Relaxed surfaces of Zr3Al3N (Fd-3m)

Miller indices refer to the conventional cell with roughly a = 12.3 Å. A slab's termination, or an adsorbate's site, needn't be the most stable one. Unless it was free, the lattice is the bulk crystal's, which may come from another functional.

A (100) slab (24 Al, 8 N and 24 Zr atoms), relaxed in r2SCAN with the first 21 atoms held:
56
Lattice="8.67 0 0 0 8.67 0 0 0 26.462" pbc="T T F"
Zr 6.503 0 11.365
Al 0.705 0 11.6
Al 3.63 0 11.6
Al 2.168 2.168 12.098
N 6.503 2.168 12.098
Al 2.168 6.503 12.098
N 6.503 6.503 12.098
Al 0.705 4.335 12.596
Al 3.63 4.335 12.596
Zr 6.503 4.335 12.831
Zr 4.9 1.602 13.631
Zr 8.105 1.602 13.631
Zr 4.9 7.068 13.631
Zr 8.105 7.068 13.631
Zr 2.168 0 14.43
Al 2.168 2.872 14.665
Al 2.168 5.798 14.665
N 0 0 15.163
N 4.335 0 15.163
Al 0 4.335 15.163
Al 4.335 4.335 15.163
Zr 0.551 2.79 7.628
Zr 3.784 2.79 7.628
Zr 0.551 5.88 7.628
Zr 3.784 5.88 7.628
Al 6.503 1.507 8.326
Al 6.503 7.163 8.326
Zr 6.503 4.335 8.417
Al 4.457 0 9.034
Al 8.548 0 9.034
N 0.029 4.335 9.075
N 4.306 4.335 9.075
Al 2.168 1.425 9.476
Al 2.168 7.245 9.476
Zr 2.168 4.335 9.855
Zr 4.895 2.709 10.556
Zr 8.11 2.709 10.556
Zr 4.895 5.961 10.556
Zr 8.11 5.961 10.556
Al 6.503 2.9 15.641
Al 6.503 5.77 15.641
Zr 6.503 0 15.837
Zr 0.514 1.649 16.726
Zr 3.821 1.649 16.726
Zr 0.514 7.021 16.726
Zr 3.821 7.021 16.726
Zr 2.168 4.335 17.399
Al 5.115 4.335 17.729
Al 7.89 4.335 17.729
N 2.168 2.052 17.987
N 2.168 6.618 17.987
Al 6.503 2.055 18.115
Al 6.503 6.615 18.115
Zr 2.168 0 18.726
Al 5.115 0 18.864
Al 7.89 0 18.864
